Relaxed structures from a DFT study of interstitial C in HfZrO4 (P-1)

They can include metastable forms and reference structures, such as a clean host or a free molecule. Learned potentials proposed many of the starting structures, and made any amorphous part.

A periodic cell (CHf24O96Zr24, charge +2), relaxed in r2SCAN:
145
Lattice="4.2063 -10.4216 -5.2528 -4.2767 -10.3946 5.2606 -6.9153 -0.0147 -10.4522" pbc="T T T"
Zr -3.651 -10.704 -14.17
O -2.45 -9.107 -13.021
O -4.314 -11.302 -12.244
O -4.313 -6.076 -12.247
Zr -0.954 -10.253 -11.912
Hf -3.171 -12.828 -11.536
Hf -3.148 -7.597 -11.549
O -4.887 -13.88 -11.267
O -4.849 -8.684 -11.277
O -6.765 -16.915 -10.576
O -6.716 -11.713 -10.554
O -1.588 -11.69 -10.564
O -6.695 -6.491 -10.555
O -6.695 -1.29 -10.565
O -2.078 -9.149 -10.358
O -3.89 -6.95 -9.667
O -3.898 -12.187 -9.623
Hf -5.965 -18.421 -9.448
Hf -5.638 -13.234 -9.363
Hf -5.601 -8.028 -9.383
Hf -0.484 -8.037 -9.365
Hf -5.588 -2.815 -9.362
O -3.899 -17.546 -9.279
Zr -7.909 -15.8 -8.906
Zr -2.642 -15.696 -8.858
Zr -7.856 -10.647 -8.934
Zr -2.721 -10.638 -8.923
Zr -7.821 -5.432 -8.911
Zr -2.702 -5.431 -8.942
O -4.485 -14.83 -8.713
O -4.453 -9.547 -8.656
O 0.684 -9.545 -8.652
O -4.425 -4.317 -8.644
O -6.315 -16.987 -7.959
O -1.132 -11.776 -7.956
O -1.133 -6.567 -7.962
O -6.262 -11.761 -7.94
O -6.248 -6.581 -7.943
O -6.2 -1.345 -7.943
O -1.617 -14.253 -7.73
O -6.762 -14.245 -7.72
O -6.756 -9.054 -7.715
O -1.628 -9.06 -7.73
O -6.733 -3.851 -7.694
O -8.576 -11.282 -7.015
O -3.42 -11.258 -6.999
O 1.699 -11.297 -7.037
O -3.445 -6.09 -7.023
O -3.369 -16.309 -6.896
O -8.55 -6.115 -6.913
Zr -0.038 -10.202 -6.753
Zr -5.18 -15.387 -6.722
Zr -5.148 -10.194 -6.742
Zr -5.151 -4.982 -6.728
Hf -2.342 -18.038 -6.376
Hf -7.354 -7.656 -6.361
Hf -7.4 -12.787 -6.302
Hf -2.262 -12.787 -6.296
Hf -2.248 -7.592 -6.317
O -4.02 -13.813 -6.067
O 1.132 -8.659 -6.058
O -4.017 -19.158 -5.953
O -9.107 -13.859 -5.988
O -3.998 -8.644 -6.031
O -3.951 -3.461 -6.026
O -9.118 -8.667 -5.893
O -0.706 -16.906 -5.357
O -5.843 -16.894 -5.338
O -5.808 -11.693 -5.316
O -0.684 -11.698 -5.335
O -5.963 -6.472 -5.298
O -0.681 -6.48 -5.342
O -6.316 -14.327 -5.095
O -1.182 -14.342 -5.125
O -6.31 -9.136 -5.079
O -1.161 -9.129 -5.115
O -6.246 -3.888 -5.076
O -1.154 -3.915 -5.12
O -3.042 -17.387 -4.418
O -3.001 -12.16 -4.409
O 2.112 -12.189 -4.423
O -8.18 -12.038 -4.411
O 2.151 -6.962 -4.438
O -3.01 -6.925 -4.424
O -2.986 -1.705 -4.447
Hf -4.707 -13.253 -4.141
Hf 0.378 -13.245 -4.138
Hf -4.683 -8.028 -4.115
Hf 0.409 -8.02 -4.139
Hf -4.658 -2.793 -4.118
Zr -1.857 -15.858 -3.75
Zr -6.81 -10.71 -3.685
Zr -1.797 -10.634 -3.706
Zr -1.796 -5.419 -3.705
O -3.586 -14.763 -3.445
O 1.571 -14.754 -3.418
O -3.507 -9.527 -3.428
O 1.58 -9.544 -3.442
O -3.533 -4.325 -3.415
O -8.477 -9.123 -3.287
C -7.803 -7.983 -3.079
O -0.275 -16.96 -2.74
O -5.342 -11.799 -2.715
O -0.213 -11.773 -2.723
O -5.338 -6.562 -2.725
O -0.208 -6.553 -2.727
O -0.764 -19.45 -2.509
O -5.883 -14.257 -2.476
O -0.75 -14.261 -2.51
O -5.748 -9.137 -2.472
O -0.712 -9.049 -2.492
O -0.712 -3.838 -2.494
O -2.59 -16.481 -1.809
O -7.695 -11.27 -1.828
O -2.512 -11.289 -1.79
O -2.51 -6.083 -1.785
Zr -4.309 -15.378 -1.5
Zr 0.832 -15.383 -1.534
Zr -4.216 -10.181 -1.468
Zr 0.851 -10.191 -1.514
Zr -4.232 -5.005 -1.478
Zr 0.869 -4.969 -1.505
Hf -1.465 -17.989 -1.134
Hf -6.509 -12.794 -1.06
Hf -1.372 -12.809 -1.086
Hf -1.34 -7.589 -1.071
Hf -1.351 -2.391 -1.085
O -3.1 -13.873 -0.793
O -3.046 -8.667 -0.772
O -3.056 -3.479 -0.778
O -4.938 -11.68 -0.094
O -0.406 -19.572 0.087
O -0.286 -14.343 0.113
O -5.389 -9.119 0.135
O -0.252 -9.131 0.121
O -0.24 -3.924 0.135
O -2.135 -12.135 0.812
O -2.097 -6.925 0.837
Hf -3.86 -13.198 1.103
Hf -3.839 -7.991 1.098
Zr -6.063 -10.591 1.546
O -2.692 -14.709 1.828
O -2.647 -9.494 1.839
O -4.478 -11.734 2.523
Zr -3.39 -10.185 3.707

A periodic cell (CHf24O96Zr24, charge +4), relaxed in r2SCAN:
145
Lattice="4.2063 -10.4216 -5.2528 -4.2767 -10.3946 5.2606 -6.9153 -0.0147 -10.4522" pbc="T T T"
Zr -3.624 -10.672 -14.159
O -2.537 -9.09 -12.965
O -4.251 -6.053 -12.251
O -4.278 -11.217 -12.191
Zr -0.921 -10.214 -11.981
Hf -3.189 -12.82 -11.566
O -4.309 -16.225 -11.461
Hf -3.159 -7.62 -11.526
O -5.046 -13.687 -11.429
O -4.894 -8.626 -11.271
O -1.602 -11.701 -10.574
O -6.674 -6.462 -10.56
O -6.662 -1.274 -10.565
O -6.723 -16.869 -10.53
O -6.739 -11.668 -10.547
O -2.05 -9.143 -10.357
C -4.374 -16.203 -10.179
O -3.949 -17.301 -9.587
O -3.87 -12.33 -9.57
O -3.906 -6.956 -9.63
Hf -5.71 -13.112 -9.485
O -4.585 -15.207 -9.405
Hf -5.614 -8.026 -9.373
Hf -0.488 -8.048 -9.369
Hf -5.554 -2.786 -9.381
Hf -5.789 -18.539 -9.302
Zr -7.78 -5.328 -9.031
Zr -7.866 -15.841 -8.911
Zr -2.695 -10.657 -8.948
Zr -7.874 -10.618 -8.92
Zr -2.715 -5.428 -8.915
Zr -2.316 -15.795 -8.781
O -4.45 -9.593 -8.71
O 0.699 -9.535 -8.68
O -4.473 -4.351 -8.647
O -6.281 -11.768 -7.969
O -1.109 -11.783 -7.956
O -1.133 -6.574 -7.958
O -6.238 -17.013 -7.922
O -6.46 -6.566 -7.882
O -6.221 -1.379 -7.943
O -6.519 -14.286 -7.793
O -1.579 -14.262 -7.69
O -6.7 -9.088 -7.727
O -1.622 -9.077 -7.743
O -6.785 -3.874 -7.701
O -3.398 -16.432 -7.113
O -3.399 -11.29 -7.025
O 1.72 -11.273 -7.031
O -8.54 -11.247 -6.976
O -3.457 -6.099 -7.013
Zr -5.107 -10.245 -6.763
Zr -0.022 -10.19 -6.756
Zr -5.144 -4.965 -6.72
Zr -5.199 -15.483 -6.646
Hf -2.278 -18.027 -6.282
Hf -7.363 -12.797 -6.316
Hf -2.249 -12.797 -6.283
Hf -7.265 -7.785 -6.303
Hf -2.233 -7.601 -6.324
O -3.982 -13.905 -6.117
O 1.16 -8.652 -6.058
O -4.015 -19.06 -6.038
O -9.074 -13.858 -6.029
O -3.973 -8.678 -6.043
O -9.097 -8.563 -6.007
O -3.949 -3.447 -6.043
O -0.671 -6.477 -5.351
O -5.86 -16.89 -5.293
O -0.711 -16.879 -5.313
O -5.808 -11.692 -5.342
O -0.665 -11.693 -5.325
O -5.82 -6.515 -5.261
O -6.308 -14.347 -5.11
O -1.138 -14.325 -5.108
O -6.293 -9.135 -5.114
O -1.154 -9.129 -5.126
O -6.24 -3.938 -5.073
O -1.15 -3.92 -5.122
O -3.069 -17.329 -4.445
O -8.113 -12.152 -4.406
O -3.011 -12.161 -4.425
O 2.153 -12.186 -4.394
O -2.969 -6.954 -4.407
O 2.16 -6.956 -4.424
O -2.951 -1.725 -4.421
Hf -4.742 -13.215 -4.14
Hf 0.412 -13.197 -4.132
Hf -4.642 -8.055 -4.137
Hf 0.411 -8.009 -4.15
Hf -4.642 -2.76 -4.143
Zr -1.875 -15.822 -3.734
Zr -6.946 -10.637 -3.67
Zr -1.799 -10.621 -3.712
Zr -1.782 -5.415 -3.711
O -3.6 -14.745 -3.456
O 1.556 -14.808 -3.388
O -3.543 -9.555 -3.426
O -8.686 -9.496 -3.418
O 1.573 -9.544 -3.447
O -3.562 -4.359 -3.414
O -0.238 -16.91 -2.701
O -5.366 -11.759 -2.716
O -0.227 -11.742 -2.713
O -0.189 -6.542 -2.736
O -5.202 -6.591 -2.647
O -0.744 -19.416 -2.494
O -5.89 -14.247 -2.486
O -0.824 -14.194 -2.531
O -5.861 -9.031 -2.494
O -0.725 -9.028 -2.501
O -0.688 -3.814 -2.513
O -2.551 -16.455 -1.791
O -7.676 -11.265 -1.771
O -2.546 -11.229 -1.787
O -2.443 -6.031 -1.731
Zr 0.904 -4.964 -1.552
Zr -4.303 -15.378 -1.505
Zr 0.616 -15.267 -1.548
Zr -4.273 -10.151 -1.491
Zr 0.861 -10.159 -1.533
Zr -4.132 -4.962 -1.41
Hf -1.416 -17.981 -1.081
Hf -6.483 -12.779 -1.069
Hf -1.449 -12.741 -1.084
Hf -1.327 -7.594 -1.062
Hf -1.301 -2.343 -1.098
O -3.132 -13.833 -0.81
O -3.07 -8.618 -0.774
O -2.998 -3.436 -0.751
O -4.929 -11.651 -0.089
O -0.315 -19.544 0.124
O -0.368 -14.299 0.092
O -5.399 -9.084 0.137
O -0.266 -9.108 0.126
O -0.206 -3.894 0.086
O -2.14 -12.116 0.82
O -2.063 -6.914 0.919
Hf -3.859 -13.195 1.107
Hf -3.81 -7.965 1.123
Zr -6.043 -10.583 1.555
O -2.646 -14.701 1.807
O -2.653 -9.495 1.833
O -4.453 -11.712 2.53
Zr -3.368 -10.159 3.727

A periodic cell (CHf12O48Zr12, charge +4), relaxed in r2SCAN:
73
Lattice="-6.0065 5.1987 -5.2178 -6.0416 -5.2094 -5.2139 -3.3502 0.0228 10.493" pbc="T T T"
O -8.495 -0.885 -6.989
Zr -10.195 0.183 -6.726
Hf -7.352 -2.41 -6.289
O -9.012 1.729 -5.993
O -10.894 -1.338 -5.301
O -6.213 -3.902 -5.131
O -11.413 1.204 -5.149
O -6.254 1.286 -5.123
O -8.057 -1.866 -4.322
Hf -9.864 -2.74 -4.155
Hf -9.915 2.211 -4.2
O -8.21 3.558 -4.204
Zr -6.547 5.09 -3.754
Zr -12.102 -0.237 -3.691
Zr -6.906 -0.229 -3.694
O -8.678 0.817 -3.462
O -5.332 -1.364 -2.689
O -10.5 -1.313 -2.707
O -5.317 3.829 -2.669
O -5.844 -3.863 -2.493
O -5.818 1.325 -2.506
O -10.976 1.455 -2.503
O -7.867 4.223 -2.052
O -12.819 -0.899 -1.805
O -7.647 -0.861 -1.77
O -2.466 -0.904 -1.727
Zr -14.498 0.239 -1.507
Zr -9.376 0.214 -1.512
Zr -4.202 0.19 -1.49
Hf -6.481 -2.349 -1.078
Hf -6.432 2.719 -1.079
O -8.187 -3.471 -0.781
O -8.173 1.731 -0.803
O -3.037 1.737 -0.771
O -10.04 -1.262 -0.077
O -4.902 -1.311 -0.082
O -5.389 1.298 0.108
O -10.483 1.29 0.154
O -7.265 3.563 0.673
O -12.385 -1.698 0.842
O -7.22 -1.715 0.817
Hf -8.914 2.405 1.088
Hf -8.939 -2.748 1.168
Zr -6.061 -0.185 1.495
Zr -11.152 -0.217 1.561
O -2.666 0.491 1.714
O -7.781 -4.287 1.831
O -7.707 0.919 1.817
O -12.919 0.861 1.854
C -2.735 -0.887 2.022
O -4.023 -1.254 2.38
O -9.532 3.841 2.541
O -9.539 -1.325 2.555
O -10.078 -3.828 2.797
O -10.013 1.356 2.754
O -4.835 1.399 2.757
O -6.543 -0.856 3.413
Zr -8.424 0.212 3.748
Zr -3.483 0.377 3.97
Hf -10.613 2.767 4.106
Hf -5.588 2.879 4.175
Hf -5.618 -2.456 4.269
O -7.297 -3.454 4.489
O -7.25 1.715 4.481
O -9.112 -1.248 5.169
O -4.036 -1.232 5.159
O -9.148 3.926 5.172
O -4.518 1.359 5.458
O -6.31 -1.74 6.124
Hf -8.023 -2.736 6.386
Hf -7.997 2.35 6.36
Zr -5.128 -0.201 6.849
O -6.852 0.869 7.101

A periodic cell (CHf12O48Zr12, charge +4), relaxed in r2SCAN:
73
Lattice="-6.0065 5.1987 -5.2178 -6.0416 -5.2094 -5.2139 -3.3502 0.0228 10.493" pbc="T T T"
O -8.51 -0.885 -7.026
Zr -10.233 0.192 -6.635
Hf -7.382 -2.43 -6.278
Hf -7.378 2.934 -6.206
O -9.082 1.779 -6.012
O -10.911 -1.264 -5.303
O -6.269 1.272 -5.235
O -6.297 -3.935 -5.095
O -11.377 1.288 -5.061
O -8.086 -1.755 -4.409
O -8.095 3.477 -4.354
Hf -4.871 -2.78 -4.157
Hf -9.818 -2.819 -4.126
Hf -9.814 2.41 -4.112
Zr -6.904 -0.198 -3.737
Zr -11.994 -0.197 -3.641
O -8.64 0.85 -3.456
O -10.425 -1.365 -2.699
O -5.319 -1.361 -2.725
O -5.264 3.854 -2.689
O -5.713 -3.877 -2.509
O -5.835 1.371 -2.544
O -10.895 1.361 -2.425
O -7.573 -0.873 -1.799
O -12.695 -0.814 -1.691
O -2.448 -0.755 -1.737
O -7.619 4.326 -1.746
Zr -9.255 0.144 -1.57
Zr -4.247 0.216 -1.533
Zr -14.435 0.236 -1.443
Hf -6.41 -2.397 -1.061
Hf -6.429 2.82 -1.094
O -8.131 -3.461 -0.772
O -8.29 1.78 -0.759
O -3.08 1.774 -0.838
O -9.988 -1.243 -0.083
O -4.881 -1.247 -0.103
O -5.404 1.295 0.108
O -10.855 1.38 0.358
O -7.18 -1.699 0.841
O -12.326 -1.844 0.887
O -7.135 3.47 0.851
Hf -8.837 -2.829 1.106
Hf -8.828 2.549 1.096
Zr -6.027 -0.154 1.513
C -11.588 1.884 1.504
Zr -11.084 -0.511 1.563
Zr -0.879 -0.219 1.576
O -2.602 0.9 1.827
O -12.671 1.027 1.756
O -7.715 -4.311 1.862
O -7.964 0.879 1.879
O -4.482 -1.32 2.486
O -10.63 1.732 2.489
O -9.521 -1.362 2.587
O -9.461 3.922 2.588
O -4.945 1.367 2.722
O -10.057 -3.828 2.757
O -6.676 -0.784 3.58
Zr -3.331 0.252 3.717
Zr -8.365 0.199 3.796
Hf -5.547 -2.377 4.049
Hf -5.533 2.803 4.135
O -7.287 1.808 4.418
O -7.329 -3.315 4.474
O -9.112 -1.27 5.189
O -4.083 -1.267 5.154
O -9.094 3.968 5.224
O -4.415 1.321 5.352
Hf -8.065 2.39 6.335
O -6.102 -2.083 6.435
Zr -5.038 -0.075 6.851
O -6.903 0.76 6.945

A periodic cell (CHf24O96Zr24), relaxed in r2SCAN:
145
Lattice="4.2063 -10.4216 -5.2528 -4.2767 -10.3946 5.2606 -6.9153 -0.0147 -10.4522" pbc="T T T"
Zr -3.619 -10.658 -14.187
O -2.453 -9.057 -12.968
O -4.327 -11.286 -12.251
O -4.31 -6.107 -12.271
Zr -0.928 -10.256 -11.981
Hf -3.134 -7.612 -11.559
Hf -3.169 -12.812 -11.545
O -4.893 -13.863 -11.274
O -4.846 -8.686 -11.262
O -4.816 -3.526 -11.192
O -6.714 -11.706 -10.573
O -1.582 -11.696 -10.585
O -6.698 -6.507 -10.562
O -6.769 -1.361 -10.56
O -6.744 -16.894 -10.546
O -2.046 -9.151 -10.355
O -3.896 -6.945 -9.658
O -3.902 -12.162 -9.649
Hf -5.695 -18.374 -9.401
Hf -5.623 -13.232 -9.371
Hf -5.611 -8.031 -9.364
Hf -0.479 -8.04 -9.403
Hf -5.711 -2.885 -9.346
Zr -7.842 -10.667 -8.951
Zr -7.884 -15.837 -8.927
Zr -2.719 -15.842 -8.941
Zr -2.714 -10.639 -8.936
Zr -7.848 -5.462 -8.91
Zr -2.702 -5.433 -8.942
O -4.47 -14.771 -8.679
O 0.688 -9.546 -8.698
O -4.446 -9.539 -8.649
O -4.411 -4.282 -8.634
O -6.285 -16.955 -7.956
O -6.236 -11.771 -7.952
O -1.134 -11.777 -7.973
O -1.112 -6.579 -7.987
O -6.239 -6.581 -7.942
O -6.26 -1.385 -7.934
O -6.76 -14.255 -7.712
O -1.631 -14.27 -7.736
O -6.768 -9.078 -7.69
O -1.611 -9.062 -7.745
O -6.75 -3.868 -7.711
O -8.624 -11.519 -7.178
O 1.674 -11.304 -7.052
O -3.431 -16.472 -7.008
O -3.434 -11.285 -7.019
O -3.416 -6.078 -7.03
O -8.501 -6.01 -6.953
Zr -0.035 -10.193 -6.769
Zr -5.167 -15.402 -6.737
Zr -5.16 -10.178 -6.73
Zr -5.14 -4.973 -6.729
Hf -2.272 -18.003 -6.31
Hf -7.375 -12.839 -6.332
Hf -2.267 -12.806 -6.322
Hf -7.378 -7.598 -6.289
Hf -2.228 -7.591 -6.334
O -4.02 -19.078 -6.105
O 1.168 -8.685 -6.054
O -9.199 -8.452 -6.104
O -3.999 -13.869 -6.042
O -3.925 -8.665 -6.041
O -3.941 -3.464 -6.021
O -0.704 -11.693 -5.356
O -0.657 -6.48 -5.356
O -5.848 -16.889 -5.337
O -0.703 -16.906 -5.333
O -5.857 -11.706 -5.328
O -5.804 -6.447 -5.316
O -6.319 -14.326 -5.086
O -1.192 -14.346 -5.12
O -6.185 -9.052 -5.102
O -1.15 -9.127 -5.126
O -6.271 -3.906 -5.098
O -1.126 -3.918 -5.114
C -8.621 -10.599 -4.853
O -3.039 -17.369 -4.43
O -3.018 -12.151 -4.426
O 2.079 -12.151 -4.43
O -8.372 -11.986 -4.388
O -2.968 -6.919 -4.435
O 2.133 -6.946 -4.446
O -2.974 -1.732 -4.426
O -8.089 -7.027 -4.324
Hf 0.383 -13.235 -4.15
Hf 0.415 -8.018 -4.155
Hf -4.729 -13.234 -4.119
Hf -4.668 -7.977 -4.132
Hf -4.682 -2.816 -4.125
Zr -1.83 -15.856 -3.708
Zr -1.82 -10.63 -3.722
Zr -6.815 -10.544 -3.692
Zr -1.78 -5.411 -3.704
O -8.812 -9.748 -3.585
O -3.565 -14.752 -3.434
O 1.552 -14.754 -3.442
O -3.546 -9.522 -3.423
O 1.584 -9.527 -3.439
O -3.522 -4.325 -3.414
O -0.236 -16.977 -2.718
O -5.305 -11.793 -2.699
O -0.239 -11.766 -2.741
O -0.209 -6.56 -2.734
O -5.341 -6.547 -2.707
O -0.755 -19.476 -2.484
O -5.873 -14.262 -2.472
O -0.745 -14.267 -2.506
O -5.831 -9.024 -2.471
O -0.726 -9.048 -2.502
O -0.702 -3.86 -2.492
O -2.554 -16.51 -1.8
O -7.65 -11.262 -1.792
O -2.536 -11.282 -1.812
O -2.523 -6.091 -1.785
Zr -4.275 -15.389 -1.504
Zr 0.844 -15.386 -1.522
Zr -4.249 -10.184 -1.489
Zr 0.86 -10.18 -1.525
Zr -4.256 -4.988 -1.495
Zr 0.882 -4.985 -1.513
Hf -1.377 -18.034 -1.095
Hf -6.497 -12.777 -1.061
Hf -1.375 -12.796 -1.102
Hf -1.352 -7.595 -1.076
Hf -1.367 -2.385 -1.105
O -3.084 -13.885 -0.8
O -3.054 -8.688 -0.763
O -3.078 -3.469 -0.79
O -4.929 -11.672 -0.086
O -0.311 -19.541 0.149
O -0.283 -14.329 0.117
O -5.388 -9.12 0.144
O -0.25 -9.13 0.112
O -0.287 -3.962 0.118
O -2.146 -12.119 0.737
O -2.1 -6.962 0.844
Hf -3.842 -13.196 1.111
Hf -3.813 -8.055 1.156
Zr -6.034 -10.61 1.569
O -2.663 -14.692 1.841
O -2.62 -9.541 1.852
O -4.491 -11.77 2.531
Zr -3.232 -10.232 3.841

A periodic cell (CHf24O96Zr24), relaxed in r2SCAN:
145
Lattice="4.2063 -10.4216 -5.2528 -4.2767 -10.3946 5.2606 -6.9153 -0.0147 -10.4522" pbc="T T T"
Zr -3.614 -10.673 -14.195
O -2.514 -9.068 -12.979
O -4.341 -11.377 -12.286
O -4.309 -6.107 -12.278
Zr -0.897 -10.176 -12.01
Hf -3.013 -12.744 -11.575
Hf -3.142 -7.613 -11.563
O -4.855 -8.704 -11.267
O -4.625 -14.078 -11.242
C -4.447 -15.333 -10.693
O -6.84 -16.994 -10.561
O -6.705 -11.716 -10.572
O -1.546 -11.664 -10.583
O -6.709 -6.503 -10.576
O -6.692 -1.318 -10.572
O -2.056 -9.14 -10.359
O -3.936 -12.132 -9.726
O -3.902 -6.961 -9.664
Hf -5.652 -18.452 -9.37
Hf -5.62 -8.029 -9.367
Hf -0.485 -8.036 -9.394
Hf -5.593 -2.84 -9.378
Hf -5.68 -13.168 -9.3
Zr -2.845 -15.8 -9.037
Zr -7.869 -15.86 -8.939
Zr -7.873 -10.626 -8.928
Zr -2.726 -10.642 -8.948
Zr -7.833 -5.426 -8.945
Zr -2.698 -5.449 -8.947
O -4.451 -9.542 -8.655
O 0.683 -9.546 -8.689
O -4.426 -4.352 -8.67
O -4.434 -14.556 -8.527
O -6.268 -16.96 -7.972
O -1.14 -11.773 -7.977
O -6.257 -6.566 -7.965
O -1.111 -6.583 -7.972
O -6.202 -1.352 -7.958
O -6.277 -11.762 -7.939
O -6.797 -14.254 -7.707
O -1.632 -14.261 -7.745
O -6.753 -9.066 -7.712
O -1.629 -9.07 -7.74
O -6.712 -3.839 -7.727
O -3.486 -16.476 -7.055
O 1.685 -11.307 -7.057
O -8.575 -11.283 -7
O -3.453 -11.318 -7.042
O -8.529 -6.074 -7.004
O -3.415 -6.093 -7.03
Zr -0.055 -10.22 -6.768
Zr -5.192 -15.382 -6.715
Zr -5.157 -10.187 -6.729
Zr -5.137 -4.989 -6.738
Hf -2.298 -17.973 -6.363
Hf -7.417 -12.801 -6.285
Hf -2.272 -12.823 -6.323
Hf -7.37 -7.632 -6.277
Hf -2.252 -7.608 -6.319
O -4.01 -19.059 -6.05
O -9.128 -13.885 -6.009
O -3.981 -13.892 -5.981
O -9.135 -8.653 -6.042
O -3.972 -8.675 -6.032
O 1.131 -8.71 -6.039
O -3.92 -3.47 -6.044
O -0.725 -16.904 -5.361
O -0.708 -11.709 -5.355
O -5.81 -6.483 -5.358
O -0.683 -6.502 -5.35
O -5.861 -16.897 -5.327
O -5.835 -11.697 -5.329
O -6.319 -14.337 -5.092
O -1.186 -14.35 -5.127
O -6.281 -9.149 -5.108
O -1.18 -9.149 -5.119
O -6.187 -3.858 -5.108
O -1.131 -3.936 -5.12
O 2.101 -12.162 -4.454
O -3.054 -17.347 -4.443
O -8.149 -12.167 -4.392
O -3.026 -12.15 -4.415
O 2.088 -6.961 -4.434
O -3.005 -6.949 -4.423
O -2.963 -1.742 -4.429
O -8.054 -7.141 -4.314
Hf -4.742 -13.229 -4.119
Hf 0.382 -13.247 -4.145
Hf -4.737 -8 -4.123
Hf 0.392 -8.042 -4.141
Hf -4.671 -2.821 -4.113
Zr -1.867 -15.84 -3.726
Zr -6.958 -10.635 -3.692
Zr -1.835 -10.64 -3.708
Zr -1.804 -5.44 -3.713
O -3.583 -14.748 -3.414
O 1.553 -14.74 -3.415
O -8.722 -9.594 -3.434
O 1.582 -9.552 -3.439
O -3.56 -9.527 -3.425
O -3.515 -4.327 -3.424
O -0.289 -17.005 -2.747
O -5.369 -11.761 -2.713
O -0.237 -11.77 -2.735
O -5.362 -6.551 -2.734
O -0.228 -6.572 -2.734
O -0.776 -19.481 -2.505
O -5.874 -14.258 -2.476
O -0.801 -14.249 -2.515
O -0.724 -9.062 -2.493
O -5.873 -9.048 -2.49
O -0.703 -3.858 -2.504
O -2.572 -16.503 -1.792
O -7.661 -11.268 -1.764
O -2.547 -11.281 -1.785
O -2.533 -6.087 -1.793
Zr 0.733 -15.51 -1.534
Zr -4.295 -15.394 -1.496
Zr -4.284 -10.177 -1.512
Zr 0.865 -10.198 -1.53
Zr -4.285 -4.991 -1.529
Zr 0.874 -4.994 -1.536
Hf -1.446 -18.046 -1.083
Hf -6.496 -12.792 -1.065
Hf -1.38 -12.798 -1.1
Hf -1.365 -7.593 -1.087
Hf -1.359 -2.399 -1.095
O -3.091 -13.877 -0.792
O -3.08 -8.669 -0.795
O -3.069 -3.479 -0.793
O -4.921 -11.679 -0.095
O -0.323 -19.579 0.108
O -0.237 -14.316 0.111
O -5.412 -9.12 0.121
O -0.27 -9.136 0.117
O -0.255 -3.934 0.108
O -2.113 -12.152 0.819
O -2.117 -6.939 0.826
Hf -3.845 -13.219 1.105
Hf -3.846 -8.022 1.087
Zr -6.064 -10.619 1.537
O -2.676 -14.734 1.808
O -2.681 -9.536 1.801
O -4.485 -11.762 2.521
Zr -3.402 -10.186 3.733

A periodic cell (CHf12O48Zr12), relaxed in r2SCAN:
73
Lattice="-6.0065 5.1987 -5.2178 -6.0416 -5.2094 -5.2139 -3.3502 0.0228 10.493" pbc="T T T"
O -8.545 -0.912 -6.972
Zr -10.27 0.19 -6.705
Hf -7.372 -2.43 -6.283
Hf -7.393 2.791 -6.342
O -9.122 1.758 -6.032
O -10.934 -1.306 -5.297
O -6.281 -3.955 -5.079
O -6.41 1.334 -5.118
O -11.389 1.261 -5.045
O -8.13 -1.742 -4.386
O -8.136 3.493 -4.427
Hf -9.837 -2.82 -4.09
Hf -9.812 2.371 -4.086
Zr -12.055 -0.239 -3.65
Zr -6.879 -0.228 -3.695
O -8.615 0.89 -3.382
O -10.446 -1.362 -2.672
O -5.269 -1.348 -2.705
O -5.369 3.846 -2.697
O -5.849 -3.846 -2.457
O -5.757 1.332 -2.482
O -10.933 1.334 -2.431
O -7.607 -0.894 -1.778
O -2.535 -0.839 -1.83
O -7.649 4.295 -1.757
O -12.751 -0.864 -1.73
Zr -14.505 0.217 -1.452
Zr -9.339 0.206 -1.471
Zr -4.277 0.174 -1.408
Hf -11.555 -2.357 -1.023
Hf -6.476 -2.41 -1.042
Hf -6.461 2.804 -1.042
O -3.061 1.706 -0.781
O -8.174 -3.481 -0.747
O -8.133 1.685 -0.723
O -4.911 -1.284 -0.062
O -10.006 -1.292 -0.043
O -10.455 1.23 0.175
O -5.374 1.258 0.176
O -12.37 -1.735 0.871
O -7.224 -1.738 0.852
O -7.201 3.446 0.856
Hf -8.933 -2.818 1.163
Hf -8.909 2.331 1.178
Zr -0.934 -0.21 1.54
Zr -11.149 -0.244 1.609
Zr -6.039 -0.238 1.608
O -7.766 -4.337 1.849
O -2.632 0.892 1.844
O -12.937 0.786 1.863
O -7.735 0.872 1.94
O -4.437 -1.363 2.537
O -9.573 -1.376 2.591
O -9.53 3.801 2.56
O -10.069 -3.872 2.792
O -10.071 1.32 2.803
O -4.937 1.36 2.79
O -6.746 -0.939 3.508
Zr -3.354 0.219 3.759
Zr -8.433 0.196 3.905
Hf -5.566 -2.437 4.219
O -7.312 -3.474 4.481
O -7.286 1.866 4.451
O -3.982 -1.297 5.14
O -9.186 -1.328 5.192
O -9.163 3.946 5.165
O -4.434 1.289 5.387
C -7.139 0.424 5.935
O -6.199 -1.982 6.193
Hf -8.165 2.493 6.308
Hf -8.022 -2.842 6.396
Zr -5.081 -0.258 6.743
O -6.721 1.06 7.046
